Relaxed structures from a DFT study of these cases:
- bulk polar (Pca21) Hf0.5Zr0.5O2; ordered alloy, stress-free
- bulk bcc Mo; stress-free
- a shorted capacitor of polar (Pca21) Hf0.5Zr0.5O2 (001) between Mo(110) electrodes; 8 cation planes thick, ordered alloy, bcc Mo strained to fit the film, abrupt single-domain model

They can include metastable forms, forms that only their symmetry keeps from distorting, and reference structures, such as a clean host or a free molecule. Many lattices were held, and may come from another functional. Learned potentials proposed many of the starting structures, and made any amorphous part.

A periodic stack of film and electrode (21 Hf, 55 Mo, 6 Nb, 99 O and 21 Zr atoms), relaxed in r2SCAN+rVV10 with its third lattice vector free:
202
Lattice="5.2453 0 0 0.0046 15.1053 0 -0.118 5.8358 31.5954" pbc="T T T"
Hf 5.123 4.992 0.048
O 0.795 1.579 0.578
O 3.408 5.977 0.631
O 3.403 11.025 0.648
O 0.773 11.624 0.727
O 3.474 0.966 0.777
O 0.832 6.59 0.805
O 1.435 3.95 1.089
O 4.028 8.579 1.137
O 4.069 3.595 1.199
O 1.388 9.067 1.154
O 4.026 13.615 1.177
O 1.382 14.108 1.18
Hf 0.186 2.565 2.431
Zr 2.796 10.035 2.444
Zr 2.781 4.99 2.453
Hf 0.183 7.676 2.477
Hf 0.186 12.682 2.465
Zr 2.815 15.003 2.504
O 1.94 1.623 3.14
O 4.575 0.923 3.223
O 4.549 5.973 3.165
O 1.929 6.673 3.2
O 4.569 11.004 3.184
O 1.946 11.723 3.18
O 3.847 3.603 3.7
O 1.199 3.97 3.663
O 3.862 8.647 3.697
O 1.229 9.04 3.71
O 3.886 13.654 3.741
O 1.234 14.057 3.739
Zr 2.475 2.605 4.984
Hf 5.085 4.951 4.969
Zr 2.474 7.652 5.002
Hf 5.09 9.997 4.991
Zr 2.468 12.681 5.026
Hf 5.097 15.016 5.022
O 0.707 1.613 5.705
O 3.336 5.927 5.667
O 0.696 6.652 5.685
O 3.33 10.966 5.677
O 0.7 11.694 5.715
O 3.332 15.997 5.688
O 4.047 3.578 6.241
O 1.401 3.983 6.223
O 4.046 8.623 6.239
O 1.398 9.025 6.241
O 4.04 13.653 6.282
O 1.397 14.06 6.281
Hf 0.184 2.619 7.517
Zr 2.807 4.96 7.512
Hf 0.181 7.655 7.506
Zr 2.799 10.007 7.526
Hf 0.19 12.701 7.547
Zr 2.811 15.035 7.553
O 1.946 1.65 8.204
O 4.574 5.949 8.211
O 1.953 6.687 8.166
O 4.582 10.992 8.207
O 1.951 11.733 8.212
O 4.578 16.027 8.243
O 3.877 3.583 8.78
O 1.234 3.992 8.77
O 3.877 8.629 8.757
O 1.232 9.028 8.76
O 3.885 13.662 8.82
O 1.239 14.074 8.823
Hf 5.088 4.944 10.035
Zr 2.48 7.637 10.027
Hf 5.1 10.002 10.027
Zr 2.469 2.602 10.059
Zr 2.458 12.701 10.089
Hf 5.082 15.023 10.087
O 3.325 5.909 10.705
O 0.69 6.663 10.691
O 3.318 10.959 10.674
O 0.691 16.739 10.743
O 0.694 11.71 10.763
O 3.321 15.989 10.757
O 4.038 3.575 11.321
O 1.395 3.987 11.311
O 4.046 8.623 11.266
O 1.403 9.021 11.263
O 4.03 13.65 11.372
O 1.384 14.079 11.374
Hf 0.185 7.652 12.515
Zr 2.794 10.026 12.525
Hf 0.185 2.619 12.578
Zr 2.825 4.943 12.579
Hf 0.204 12.718 12.631
Zr 2.826 15.018 12.652
O 1.982 6.709 13.137
O 4.609 5.931 13.232
O 4.593 10.97 13.179
O 1.986 11.766 13.23
O 1.968 16.781 13.22
O 4.615 15.993 13.286
O 1.249 3.997 13.846
O 3.892 8.638 13.761
O 1.241 9.038 13.763
O 3.905 3.567 13.87
O 3.907 13.624 13.933
O 1.263 14.098 13.938
Zr 2.504 7.639 14.977
Hf 5.099 10.028 14.999
Hf 5.1 4.955 15.102
Zr 2.458 17.671 15.09
Zr 2.43 12.672 15.18
Hf 5.06 15.019 15.166
O 3.29 5.867 15.619
O 0.696 6.742 15.602
O 0.591 11.805 15.59
O 3.217 15.875 15.636
O 3.265 10.887 15.661
O 0.627 16.774 15.782
O 4.072 8.623 16.276
O 1.434 9.036 16.254
O 3.989 3.551 16.418
O 1.383 3.996 16.384
O 3.98 13.62 16.547
O 1.326 14.076 16.567
Nb 0.265 7.662 17.449
Nb 2.934 4.978 17.549
Nb 2.865 9.912 17.534
Nb 0.201 17.797 17.618
Nb 0.209 12.679 17.679
Nb 2.873 14.926 17.719
O 4.786 5.821 17.751
O 1.919 11.67 17.897
O 1.975 6.571 18.02
O 4.54 10.916 17.967
O 4.099 16.394 18.018
O 1.451 16.379 18.326
O 3.845 8.239 18.579
O 1.231 9.091 18.605
O 1.569 3.96 18.781
Mo 0.22 5.381 19.844
Mo 2.84 6.848 20.045
Mo 1.901 12.285 19.956
Mo 1.387 14.947 20.027
Mo 3.443 4.005 20.114
Mo 4.679 11.007 20.081
Mo 4.252 13.631 20.077
Mo -0.067 8.219 20.195
Mo 3.911 16.333 20.151
Mo 1.067 17.572 20.169
Mo 2.325 9.594 20.319
Mo 1.869 4.688 22.206
Mo 4.281 6.064 22.165
Mo 1.438 7.384 22.22
Mo 0.486 12.942 22.242
Mo 4.799 18.415 22.244
Mo 3.793 8.82 22.305
Mo 0.916 10.221 22.283
Mo 3.33 11.609 22.271
Mo 2.844 14.289 22.255
Mo -0.007 15.636 22.262
Mo 2.412 17.015 22.252
Mo 0.465 5.368 24.394
Mo 2.838 6.732 24.417
Mo -0.027 8.1 24.44
Mo 2.362 9.489 24.44
Mo 4.753 10.886 24.445
Mo 1.431 14.971 24.432
Mo 3.83 16.349 24.432
Mo 0.961 17.713 24.41
Mo 3.335 19.109 24.387
Mo 1.885 12.249 24.453
Mo 4.28 13.605 24.461
Mo 4.261 6.046 26.602
Mo 1.415 7.435 26.619
Mo 3.794 8.752 26.646
Mo 0.916 10.136 26.613
Mo 3.3 11.516 26.637
Mo 2.852 14.312 26.649
Mo 2.366 17.026 26.571
Mo 4.792 18.414 26.574
Mo 1.918 19.769 26.566
Mo 0.478 12.959 26.665
Mo -0.021 15.66 26.658
Mo 0.547 5.414 28.614
Mo 3.288 18.991 28.629
Mo 4.799 10.85 28.708
Mo 1.989 12.18 28.664
Mo 3.767 16.444 28.711
Mo 2.308 9.348 28.813
Mo 1.416 15.15 28.829
Mo 0.862 17.713 28.822
Mo 2.876 6.632 28.853
Mo 5.082 7.952 28.877
Mo 4.251 13.499 28.88
O 1.219 10.808 30.075
O 4.024 9.538 30.205
O 3.267 15.014 30.201
O 0.595 19.297 30.334
O 0.52 14.167 30.41
O 3.184 20.151 30.376
Zr 2.326 13.484 31.525
Hf 4.954 15.831 31.543
Zr 2.307 18.542 31.533
Hf 4.94 20.817 31.507
Zr 2.459 8.365 31.581

A periodic stack of film and electrode (21 Hf, 55 Mo, 6 Nb, 99 O and 21 Zr atoms), relaxed in r2SCAN+rVV10 with its third lattice vector free:
202
Lattice="5.2453 0 0 0.0046 15.1053 0 -0.4411 -3.7924 31.793" pbc="T T T"
Nb 5.134 10.013 0.004
Nb 2.608 12.812 0.099
O 3.235 1.07 0.555
O 0.591 6.432 0.588
O 0.606 1.384 0.735
O 3.145 6.123 0.761
O 3.562 11.167 0.772
O 0.914 11.463 0.776
O 1.446 8.934 1.031
O 4.122 8.713 1.101
O 4.185 13.738 1.083
O 1.75 3.57 1.237
O 4.39 3.952 1.231
O 1.63 13.811 1.39
Hf 0.212 2.651 2.427
Zr 2.781 4.894 2.418
Hf 0.134 7.562 2.398
Zr 2.761 10.002 2.428
Zr 2.843 0.016 2.457
Hf 0.161 12.689 2.475
O 1.84 6.61 3.145
O 4.553 0.955 3.195
O 1.884 1.579 3.247
O 4.514 11.017 3.228
O 4.473 6.009 3.266
O 1.878 11.624 3.252
O 3.801 8.633 3.644
O 1.154 8.975 3.622
O 3.859 3.551 3.703
O 1.206 3.993 3.714
O 3.832 13.667 3.671
O 1.177 14.015 3.759
Zr 2.446 7.586 4.919
Hf 5.083 -0.074 4.984
Zr 2.455 2.598 5.004
Hf 5.058 4.936 4.982
Hf 5.084 9.975 4.951
Zr 2.459 12.67 4.991
O 3.316 0.889 5.696
O 0.69 1.591 5.742
O 3.308 5.923 5.709
O 0.694 6.607 5.718
O 3.351 10.973 5.713
O 0.718 11.627 5.761
O 4.049 8.606 6.21
O 1.412 8.974 6.195
O 4.051 13.647 6.236
O 4.026 3.575 6.256
O 1.38 3.962 6.255
O 1.401 14.023 6.267
Zr 2.784 -0.077 7.52
Hf 0.162 2.61 7.521
Zr 2.776 4.953 7.522
Hf 0.163 7.635 7.483
Zr 2.781 9.981 7.482
Hf 0.168 12.672 7.513
O 4.557 0.908 8.231
O 1.926 1.636 8.212
O 4.543 5.959 8.239
O 1.913 6.66 8.219
O 4.527 11.002 8.275
O 1.909 11.666 8.26
O 3.849 3.585 8.785
O 1.203 3.98 8.789
O 3.839 8.624 8.769
O 1.197 9.004 8.762
O 3.85 13.65 8.776
O 1.21 14.031 8.792
Hf 5.072 -0.09 10.036
Zr 2.439 2.607 10.048
Hf 5.06 4.948 10.041
Zr 2.447 7.622 10.033
Hf 5.077 9.971 10.022
Zr 2.466 12.664 10.05
O 3.29 0.868 10.695
O 0.666 1.621 10.732
O 3.296 5.916 10.73
O 0.663 6.657 10.744
O 3.367 10.984 10.831
O 0.708 11.631 10.819
O 1.384 -1.078 11.31
O 4.009 3.576 11.316
O 1.365 3.989 11.316
O 4.041 8.622 11.322
O 1.396 9.004 11.325
O 4.041 13.639 11.307
Zr 2.788 -0.042 12.549
Hf 0.167 2.627 12.563
Zr 2.788 4.939 12.588
Hf 0.169 7.624 12.567
Zr 2.795 9.955 12.577
Hf 0.182 12.677 12.566
O 4.609 0.868 13.175
O 1.957 1.69 13.178
O 4.571 5.918 13.235
O 1.95 6.708 13.199
O 1.925 11.674 13.271
O 4.462 11.097 13.593
O 3.902 -1.432 13.813
O 1.261 -1.088 13.825
O 3.865 3.545 13.851
O 1.213 4.006 13.859
O 3.877 8.623 13.869
O 1.229 9.024 13.892
Hf -0.187 -0.055 15.04
Zr 2.577 12.665 15.029
Zr 2.388 2.629 15.111
Hf 5.011 4.921 15.111
Zr 2.403 7.538 15.107
Hf -0.157 9.883 15.159
O 3.225 0.833 15.55
O 0.61 1.66 15.624
O 3.188 5.794 15.623
O 0.583 6.673 15.717
O 1.113 11.425 15.827
O 1.374 -1.182 16.25
O 4.018 -1.388 16.417
O 3.913 3.506 16.42
O 1.207 4.02 16.432
O 3.903 8.588 16.376
O 3.889 11.205 16.437
O 1.326 8.909 16.531
Hf 0.217 12.54 17.341
Zr 2.701 0.004 17.522
Hf 0.104 2.58 17.604
Zr 2.742 4.757 17.691
Hf 0.054 7.617 17.658
Zr 2.767 9.888 17.675
O 2.01 1.881 17.888
O 4.591 0.756 17.959
O 4.071 6.146 18.092
O 1.432 6.273 18.452
O 1.65 11.425 18.454
O 1.159 -1.11 18.691
Mo 4.718 0.74 20.047
Mo 2.024 2.21 20.013
Mo 0.686 10.271 20.092
Mo 4.341 3.493 20.196
Mo 1.421 4.856 20.168
Mo 3.998 6.251 20.21
Mo 1.297 7.632 20.167
Mo 3.666 8.963 20.175
Mo 3.033 11.735 20.166
Mo 0.02 -2.031 20.292
Mo 2.431 -0.629 20.314
Mo 3.949 -1.333 22.342
Mo 1.056 0.077 22.312
Mo 3.453 1.43 22.291
Mo 0.605 2.767 22.274
Mo 2.968 4.161 22.31
Mo 0.138 5.549 22.303
Mo 2.534 6.923 22.311
Mo -0.297 8.291 22.339
Mo 2.068 9.689 22.317
Mo 4.463 11.016 22.33
Mo 1.581 12.383 22.343
Mo 0.142 -2.017 24.525
Mo 2.519 -0.623 24.517
Mo 4.906 0.74 24.502
Mo 2.048 2.1 24.483
Mo 4.429 3.466 24.473
Mo 1.566 4.836 24.47
Mo 3.945 6.219 24.502
Mo 1.084 7.615 24.471
Mo 3.467 8.992 24.52
Mo 0.608 10.347 24.503
Mo 3.004 11.726 24.534
Mo 0.123 5.519 26.63
Mo 1.562 -2.697 26.692
Mo 3.97 -1.307 26.688
Mo 1.132 0.042 26.681
Mo 3.505 1.421 26.702
Mo 0.666 2.813 26.706
Mo 3.031 4.097 26.676
Mo 2.501 6.889 26.668
Mo 4.874 8.312 26.664
Mo 2.033 9.677 26.739
Mo 4.417 11.079 26.764
Mo 3.844 6.167 28.676
Mo 0.934 7.581 28.709
Mo 2.532 -0.715 28.793
Mo -0.173 0.771 28.758
Mo 4.567 3.486 28.846
Mo 1.567 4.865 28.841
Mo 0.583 10.46 28.826
Mo 3.026 -3.321 28.917
Mo 2.164 2.024 28.937
Mo 3.343 8.961 28.895
Mo 0.158 -1.924 29.017
O 4.662 7.358 30.154
O 2.086 8.023 30.274
O 3.387 2.826 30.414
O 0.196 4.712 30.509
O 2.817 5.37 30.532
O 2.998 10.327 30.534
O -0.046 -0.275 30.619
O 2.564 0.236 30.664
O 0.497 10.021 30.846
Nb 4.519 -3.647 31.298
Nb 1.625 -1.432 31.429
Nb 4.266 1.319 31.485
Nb 1.89 3.797 31.454
